Relaxed surfaces of Bi2Na6SrCaO10 (C2)

Miller indices refer to the conventional cell with roughly a = 5.9 Å, b = 16.5 Å, c = 5.8 Å, beta = 111.2°. A slab's termination, or an adsorbate's site, needn't be the most stable one. Unless it was free, the lattice is the bulk crystal's, which may come from another functional.

A (151) slab (10 Bi, 5 Ca, 30 Na, 50 O and 5 Sr atoms), relaxed in r2SCAN+rVV10 with the first 20 atoms held:
100
Lattice="9.6801 0 0 -2.5122 11.6916 0 0 0 25.1028" pbc="T T F"
O 7.258 5.96 12.382
Na 2.402 8.056 12.434
O 2.401 10.413 12.377
Ca 0.037 1.11 12.504
O 0.349 3.409 12.511
Bi 2.438 3.453 12.509
O 4.528 3.455 12.465
Na 0 5.798 12.516
Na 4.84 5.799 12.516
O 5.172 8.141 12.53
O -0.369 8.151 12.52
O 7.206 10.336 12.454
Na 4.803 10.449 12.489
Na 4.877 1.179 12.573
O 2.376 1.332 12.626
Na 7.278 3.59 12.646
Bi 7.242 8.178 12.557
Sr -0.037 10.57 12.611
O 7.378 1.231 12.726
O 2.422 5.663 12.677
O 0.377 8.087 7.647
O 2.053 1.139 7.719
Na 4.95 1.112 7.723
Sr 2.523 3.541 7.73
Na 7.153 3.483 7.707
O 4.394 8.132 7.651
O 7.627 1.159 7.789
O -0.001 3.286 7.81
Na 4.933 5.792 7.808
Na -0.102 10.481 7.824
Na 4.783 10.497 7.772
O 4.825 3.382 7.896
Ca -0.104 5.757 7.869
O 2.282 5.994 7.936
Na 6.997 8.31 7.851
O 7.162 10.708 7.853
Bi 0.01 1.111 8.004
Bi 2.396 8.099 7.984
O 2.364 10.291 8.043
O 7.311 5.974 8.05
O 4.85 0.961 10.128
O 0.036 1.095 10.105
Na 2.471 1.131 10.12
Ca 4.834 3.486 10.125
O -0.34 5.833 10.11
O 2.387 8.246 10.079
Na 7.153 10.393 10.133
Sr 7.264 1.273 10.243
Na 0.046 3.544 10.225
O 5.147 5.808 10.165
Bi 7.232 5.815 10.156
Na 4.819 8.142 10.218
Na -0.069 8.153 10.176
O 0.314 10.468 10.179
Bi 2.375 10.545 10.233
O 4.439 10.498 10.169
O 7.208 3.707 10.308
Na 2.432 5.861 10.304
O 7.224 8.023 10.337
O 2.488 3.553 10.36
O 2.453 3.599 14.726
O 7.294 8.092 14.717
Bi 7.305 1.07 14.835
O 9.385 1.129 14.829
Na 4.867 3.474 14.792
Na 7.436 5.773 14.752
O 2.382 7.972 14.798
O 5.221 1.068 14.868
Na 0.078 3.446 14.88
Bi 2.431 5.818 14.923
O 4.497 5.766 14.877
Na 0.007 8.079 14.852
Ca 2.415 10.409 14.871
Na 7.221 10.515 14.919
Na 2.53 1.24 14.965
O 7.29 3.371 14.989
O 0.336 5.765 15.002
Sr 4.835 8.185 14.963
O 0.071 10.521 15.025
O 4.741 10.673 14.967
O 7.315 1.325 16.998
O 2.485 5.677 17.03
Bi 7.246 3.531 17.078
O 7.326 5.651 17.107
Bi -0.007 10.499 17.096
Na 0.115 1.144 17.229
Na 2.87 3.335 17.204
Ca 7.22 8.111 17.167
O 2.074 10.429 17.194
O 2.518 0.898 17.268
Na 4.93 1.058 17.278
Na 4.856 5.854 17.282
O 5.061 8.237 17.324
O -2.086 10.43 17.262
O 5.257 3.452 17.414
Na 2.664 8.189 17.4
O -0.079 8.37 17.372
Na 4.993 10.522 17.39
O -0.451 3.472 17.513
Sr 0.135 5.891 17.46

A (10-1) slab (10 Bi, 5 Ca, 30 Na, 50 O and 5 Sr atoms), relaxed in r2SCAN+rVV10:
100
Lattice="6.6285 0 0 0 16.4985 0 0 0 25.7798" pbc="T T F"
Sr 5.003 3.317 7.749
O 3.428 1.7 7.802
O 0.136 5.187 7.883
O 0.062 11.329 7.95
Na 1.746 13.276 7.95
O 3.497 14.656 7.902
Na 1.828 16.449 7.904
Na 4.976 16.455 7.932
Na 1.74 3.183 8.015
O 2.999 8.227 7.985
Na 4.953 9.763 7.976
O 3.197 11.274 7.973
Ca 5.068 13.23 7.959
O 3.262 5.183 8.118
O 0.228 8.237 8.06
Na 5.001 6.722 8.22
Bi 1.591 9.949 8.219
O 0.058 1.66 8.31
Bi 1.657 6.527 8.255
O 0.065 14.774 8.335
Na 3.338 1.505 10.129
O 1.65 9.9 10.245
Na 3.349 15.008 10.208
O 5.062 3.177 10.293
O 1.693 6.518 10.285
O 5.126 13.358 10.32
O 1.464 0.01 10.411
Bi 0.012 1.685 10.368
O 1.614 3.159 10.427
Sr 3.357 11.73 10.445
Bi 0.039 14.834 10.415
O 5.222 16.494 10.397
Ca 3.375 4.789 10.469
Na 6.617 4.931 10.519
Na 6.627 11.547 10.534
O 1.597 13.38 10.547
Na 3.316 8.233 10.554
Na 6.604 8.233 10.563
O 4.942 6.527 10.781
O 4.963 9.893 10.812
O 6.59 1.664 12.429
O 0.011 14.804 12.499
O 3.39 5.111 12.799
Na 1.63 0.001 12.89
Na 4.944 3.179 12.89
Sr 1.63 3.341 12.89
Bi 4.944 6.544 12.89
Na 1.63 6.7 12.89
O 3.511 8.231 12.889
O 6.378 8.231 12.891
Na 1.63 9.799 12.89
Bi 4.944 9.95 12.89
O 3.362 11.393 12.873
O 6.527 11.393 12.907
Ca 1.63 13.223 12.89
Na 4.944 13.321 12.89
Na 4.944 16.49 12.89
O 6.499 5.111 12.981
O 3.249 14.804 13.281
O 3.299 1.664 13.351
O 4.947 6.527 14.998
O 4.926 9.893 14.968
Na 3.285 8.233 15.217
Na 6.573 8.233 15.226
Na 3.262 11.547 15.245
O 1.663 13.38 15.233
Ca 6.513 4.789 15.311
Na 3.272 4.931 15.261
Sr 6.531 11.73 15.335
O 1.796 0.01 15.369
Bi 3.249 1.685 15.412
O 1.646 3.159 15.352
Bi 3.221 14.834 15.365
O 4.667 16.494 15.382
O 4.827 3.177 15.486
O 1.567 6.518 15.495
O 1.611 9.9 15.535
O 4.763 13.358 15.46
Na 6.54 15.008 15.572
Na 6.551 1.505 15.65
O 3.195 14.774 17.445
O 3.203 1.66 17.47
Bi 1.603 6.527 17.525
Na 4.888 6.722 17.56
Bi 1.669 9.949 17.561
O 6.627 5.183 17.661
O 3.032 8.237 17.72
Na 1.52 3.183 17.764
O 0.261 8.227 17.795
Na 4.936 9.763 17.804
O 0.063 11.274 17.806
O 3.199 11.329 17.83
Ca 4.821 13.23 17.821
Na 1.515 13.276 17.83
Na 4.913 16.455 17.847
O 3.124 5.187 17.896
O 6.392 14.656 17.878
Na 1.432 16.449 17.875
O 6.461 1.7 17.978
Sr 4.886 3.317 18.03

A (151) slab (16 Bi, 8 Ca, 48 Na, 80 O and 8 Sr atoms), relaxed in r2SCAN+rVV10 with the first 57 atoms held:
160
Lattice="9.6801 0 0 -2.5122 11.6916 0 0 0 32.1177" pbc="T T F"
O 2.376 1.332 12.626
Na 7.278 3.59 12.646
Sr -0.037 10.57 12.611
O 7.378 1.231 12.726
O 2.422 5.663 12.677
O 2.455 3.612 14.72
O 7.278 8.065 14.715
O 5.226 1.061 14.849
Bi 7.315 1.105 14.847
O 9.405 1.107 14.803
Na 7.278 5.707 14.773
O 2.402 7.988 14.792
Na 0 8.1 14.828
Ca 2.402 10.453 14.842
Na 4.877 3.45 14.854
Na 0.037 3.45 14.855
O 0.369 5.792 14.869
Bi 2.438 5.829 14.895
O 4.508 5.803 14.858
Sr 4.84 8.222 14.95
Na 7.242 10.522 14.912
Na 2.475 1.241 14.984
O 7.299 3.315 15.015
O 4.741 10.675 14.964
O 0.062 10.574 15.065
O 7.332 1.263 17.058
Na 2.475 3.359 17.111
O 7.279 5.639 17.13
O 2.474 5.717 17.053
O 2.09 10.45 17.142
Na 0.074 1.101 17.192
Na 4.914 1.102 17.193
O 5.246 3.444 17.207
O -0.295 3.454 17.196
Bi 7.315 3.481 17.234
Na 4.877 5.752 17.166
Ca 7.278 8.105 17.18
O -2.09 10.404 17.187
Bi 0 10.448 17.186
Sr 0.037 5.873 17.288
Na 2.438 8.174 17.25
O -0.062 8.326 17.302
Na 4.84 10.584 17.322
O 2.495 0.967 17.354
O 4.939 8.226 17.403
Na 7.352 1.01 19.449
O 7.351 3.368 19.391
O 0.017 10.606 19.396
O 4.582 1.106 19.535
O 2.476 3.291 19.469
Na 0.074 3.403 19.504
Ca 2.475 5.756 19.519
O 2.787 8.056 19.525
Bi 4.877 8.1 19.524
O 6.967 8.101 19.48
Na 2.438 10.444 19.531
Na 7.278 10.445 19.531
O 0.381 8.089 7.648
O 2.053 1.138 7.718
Na 4.961 1.109 7.729
Sr 2.525 3.539 7.725
Na 7.156 3.482 7.706
O 4.397 8.134 7.653
O 7.626 1.159 7.793
O 0 3.287 7.807
Na 4.933 5.793 7.807
Na -0.101 10.481 7.83
Na 4.784 10.499 7.777
O 4.829 3.38 7.898
Ca -0.102 5.76 7.864
O 2.285 5.995 7.934
Na 6.988 8.314 7.852
O 7.162 10.707 7.859
Bi 0.01 1.111 8.005
O 7.31 5.978 8.046
Bi 2.399 8.101 7.987
O 2.368 10.291 8.052
O 4.854 0.959 10.136
O 0.039 1.097 10.105
Na 2.474 1.126 10.115
Ca 4.84 3.486 10.124
O -0.34 5.838 10.104
O 2.39 8.244 10.082
Na 7.137 10.395 10.142
Na 0.044 3.548 10.22
O 5.146 5.81 10.166
Bi 7.232 5.82 10.151
Na 4.817 8.144 10.231
Na -0.07 8.157 10.171
O 0.32 10.468 10.186
Bi 2.381 10.542 10.243
O 4.446 10.497 10.176
Sr 7.267 1.275 10.253
O 2.492 3.553 10.345
O 7.209 3.713 10.309
Na 2.453 5.863 10.299
O 7.222 8.028 10.339
O 7.267 5.975 12.373
Na 2.348 8.034 12.444
O 2.406 10.394 12.385
Ca 0.041 1.119 12.505
O 0.357 3.419 12.51
Bi 2.441 3.452 12.487
O 4.517 3.461 12.477
Na 0.002 5.798 12.502
Na 4.842 5.801 12.514
O 5.182 8.148 12.543
O -0.361 8.155 12.519
O 7.213 10.332 12.476
Na 4.811 10.454 12.496
Na 4.874 1.195 12.576
Bi 7.249 8.175 12.56
O 0.453 1.094 19.526
Bi 2.512 1.137 19.568
Sr 4.913 3.518 19.609
Na 7.305 5.818 19.585
O 4.811 5.979 19.636
Na 0.039 8.249 19.649
O 0.129 5.887 19.75
O 4.825 10.3 19.723
O 2.562 1.046 21.728
O 4.892 8.238 21.741
O 7.329 0.922 21.815
O 2.142 5.775 21.839
Na 7.306 8.12 21.811
Na 0.212 10.421 21.771
Na 4.957 1.034 21.867
Ca 7.361 3.365 21.875
Na 2.492 3.471 21.931
Bi 0.06 5.718 21.852
O 7.655 5.716 21.882
Na 2.515 8.089 21.898
O 6.927 10.411 21.889
Sr 0.103 1.138 21.968
O 5.018 3.476 22.034
O 0.009 3.629 21.978
Na 4.968 5.881 21.977
O 0.049 8.021 22.004
O 2.766 10.408 22.031
Bi 4.861 10.461 21.95
O 0.071 5.972 24.013
Bi 4.942 3.454 24.105
Bi 0.002 8.179 24.093
O 0.082 10.299 24.125
O 4.919 10.316 24.055
Ca 2.487 1.068 24.177
O 7.023 3.384 24.203
Na 2.551 5.788 24.243
Na 5.305 7.974 24.222
O 0.327 1.192 24.328
O 2.863 3.385 24.273
O 4.954 5.544 24.282
Na 7.365 5.704 24.291
Na 7.293 10.501 24.295
Na 7.61 1.145 24.409
O 4.869 1.325 24.386
Na 0.251 3.475 24.399
O 7.694 8.099 24.427
O 1.984 8.117 24.532
Sr 2.569 10.538 24.488

A (10-1) slab (16 Bi, 8 Ca, 48 Na, 80 O and 8 Sr atoms), relaxed in r2SCAN+rVV10 with the first 46 atoms held:
160
Lattice="6.6285 0 0 0 16.4985 0 0 0 33.0394" pbc="T T F"
O 6.53 5.145 12.97
O 3.276 1.632 13.24
O 3.251 14.778 13.22
O 4.953 6.529 14.98
O 4.929 9.881 14.96
O 1.675 13.394 15.23
Na 6.575 1.504 15.31
Bi 3.26 1.677 15.31
O 1.658 3.126 15.328
O 4.863 3.126 15.292
Ca 6.575 4.902 15.31
Na 3.26 5 15.31
Na 3.26 8.218 15.31
Na 6.575 8.219 15.31
Na 3.26 11.48 15.31
Sr 6.575 11.653 15.31
Bi 3.26 14.808 15.31
Na 6.575 15.001 15.31
O 1.813 16.486 15.31
O 4.708 16.486 15.309
O 4.845 13.394 15.39
O 1.567 6.529 15.64
O 1.592 9.881 15.66
O 3.245 1.632 17.379
O 3.269 14.778 17.4
O 6.62 5.145 17.65
Na 1.576 3.231 17.73
Sr 4.891 3.403 17.73
Bi 1.576 6.559 17.73
Na 4.891 6.752 17.73
O 0.129 8.237 17.73
O 3.024 8.237 17.729
Na 4.891 9.753 17.73
Bi 1.576 9.926 17.73
O 3.179 11.376 17.711
O 6.602 11.376 17.748
Na 1.576 13.249 17.73
Ca 4.891 13.151 17.73
Na 1.576 16.467 17.73
Na 4.891 16.468 17.73
O 3.161 5.145 17.809
O 6.536 1.632 18.08
O 6.512 14.778 18.06
O 1.585 6.529 19.819
O 1.561 9.881 19.799
O 4.936 13.394 20.07
O 3.427 1.692 7.821
Sr 5.002 3.308 7.756
O 0.136 5.181 7.878
O 0.061 11.322 7.941
Na 1.745 13.268 7.948
O 3.496 14.648 7.907
Na 1.829 16.443 7.915
Na 4.974 16.448 7.944
Na 1.739 3.175 8.019
O 0.228 8.23 8.046
O 2.999 8.22 7.968
Na 4.952 9.756 7.965
O 3.197 11.268 7.967
Ca 5.067 13.222 7.957
O 3.262 5.177 8.112
Bi 1.657 6.521 8.245
Na 5.001 6.717 8.21
Bi 1.591 9.941 8.207
O 0.055 1.651 8.319
O 0.064 14.765 8.338
Na 3.338 1.505 10.156
O 1.649 9.889 10.232
Na 3.348 14.992 10.212
O 5.068 3.174 10.304
O 1.696 6.517 10.274
O 5.127 13.347 10.323
Bi 0.013 1.681 10.377
O 1.608 3.156 10.423
Sr 3.358 11.713 10.442
Bi 0.04 14.819 10.418
O 1.461 16.497 10.412
O 5.225 16.484 10.405
Ca 3.38 4.797 10.464
Na 6.618 4.94 10.514
Na 3.317 8.227 10.548
Na 6.622 11.526 10.522
O 1.594 13.366 10.543
Na 6.599 8.229 10.557
O 4.941 6.527 10.777
O 4.954 9.882 10.81
O 6.596 1.657 12.449
O 0.018 14.788 12.512
O 3.387 5.12 12.788
Na 1.652 16.477 12.824
Na 4.928 16.473 12.82
Na 4.945 3.201 12.868
Sr 1.629 3.374 12.869
Bi 4.946 6.551 12.892
Na 1.64 6.727 12.875
O 3.503 8.23 12.892
O 6.381 8.234 12.89
Na 1.631 9.772 12.873
Bi 4.939 9.934 12.893
O 3.351 11.381 12.877
O 6.535 11.372 12.877
Ca 1.634 13.178 12.876
Na 4.955 13.28 12.872
Bi 6.526 1.685 20.147
Bi 6.519 14.8 20.148
O 1.334 16.479 20.148
O 5.085 16.483 20.149
Na 3.206 1.522 20.166
O 1.486 3.132 20.162
O 4.931 3.123 20.163
Ca 3.203 4.929 20.164
Na 6.51 5.031 20.167
Na 3.185 8.228 20.216
Na 6.537 8.224 20.219
Na 6.521 11.45 20.171
Sr 3.208 11.623 20.17
Na 3.196 14.976 20.164
O 1.45 13.369 20.251
O 4.819 6.539 20.527
O 4.869 9.906 20.59
O 6.512 1.633 22.23
O 6.524 14.777 22.263
Na 4.843 3.276 22.517
O 3.243 5.117 22.496
Na 4.848 13.189 22.525
Na 1.52 16.476 22.491
Na 4.867 16.478 22.482
Sr 1.479 3.464 22.597
Bi 4.797 6.57 22.621
O 3.376 8.247 22.628
O 6.24 8.235 22.634
O 3.229 11.405 22.616
Ca 1.457 13.046 22.575
O 6.338 5.098 22.717
Bi 4.824 9.93 22.663
O 6.397 11.423 22.735
O 3.188 1.64 22.808
Na 1.489 6.742 22.827
O 3.141 14.766 22.766
Na 1.499 9.754 22.884
O 4.773 6.516 24.701
O 4.782 9.9 24.72
Bi 3.245 1.692 24.833
Bi 3.18 14.771 24.795
Na 6.464 14.966 24.829
O 1.574 13.426 24.928
Na 3.098 11.424 25.021
O 4.609 16.479 24.994
Na 6.513 1.506 25.075
O 1.639 3.019 25.072
O 4.776 3.073 25.098
Na 3.092 5.019 25.092
Ca 6.399 4.973 25.082
O 1.34 6.399 25.132
Na 3.008 8.194 25.125
Na 6.492 8.199 25.096
O 1.838 16.469 25.071
O 1.41 9.941 25.219
O 4.7 13.43 25.161
Sr 6.463 11.558 25.283
